Relaxed structures: C2/m TaSb2(10-1) on Fm-3m Ni(110)

2 cells of TaSb2(10-1) on 8 of Ni(110), with [010] along [1-1-4]; the film is strained by +1.8% and −2.8% in the plane and +0.8% along its normal. The learned potential PET-MAD placed the film on the substrate, for up to three pairs of terminations. DFT then relaxed up to 6 Å on each side of the interface, with the rest of the substrate held and the rest of the film rigid, and the same atoms of each slab alone.

The strained slab of C2/m TaSb2(10-1) alone (24 Sb and 12 Ta atoms), relaxed in r2SCAN+rVV10:
36
Lattice="2.4529 6.938 0 -9.8118 0 0 0 0 25.6" pbc="T T F"
Sb 0.593 1.979 7.312
Sb 1.819 5.448 7.312
Sb -2.906 3.315 7.775
Sb -1.68 6.784 7.775
Ta -1.717 0.916 8.672
Ta -0.49 4.385 8.672
Ta -7.553 3.298 9.221
Ta -6.327 6.767 9.221
Sb -6.124 0.791 9.596
Sb -4.898 4.26 9.596
Sb -0.001 2.222 10.567
Sb 1.226 5.691 10.567
Sb -3.045 1.489 11.175
Sb -1.819 4.958 11.175
Sb -6.679 2.915 11.903
Sb -5.453 6.384 11.903
Ta -5.348 0.439 12.461
Ta -4.122 3.908 12.461
Ta -1.351 2.791 13.114
Ta -0.125 6.26 13.114
Sb -0.043 0.342 13.722
Sb 1.183 3.811 13.722
Sb -3.613 1.736 14.442
Sb -2.387 5.205 14.442
Sb -6.676 1.014 15.015
Sb -5.45 4.483 15.015
Sb -0.533 2.448 16.041
Sb 0.693 5.917 16.041
Ta -7.66 3.393 16.353
Ta -6.434 6.862 16.353
Ta -4.955 2.308 16.892
Ta -3.728 5.777 16.892
Sb -2.537 3.372 17.851
Sb -1.311 6.841 17.851
Sb -7.268 1.253 18.342
Sb -6.041 4.722 18.342
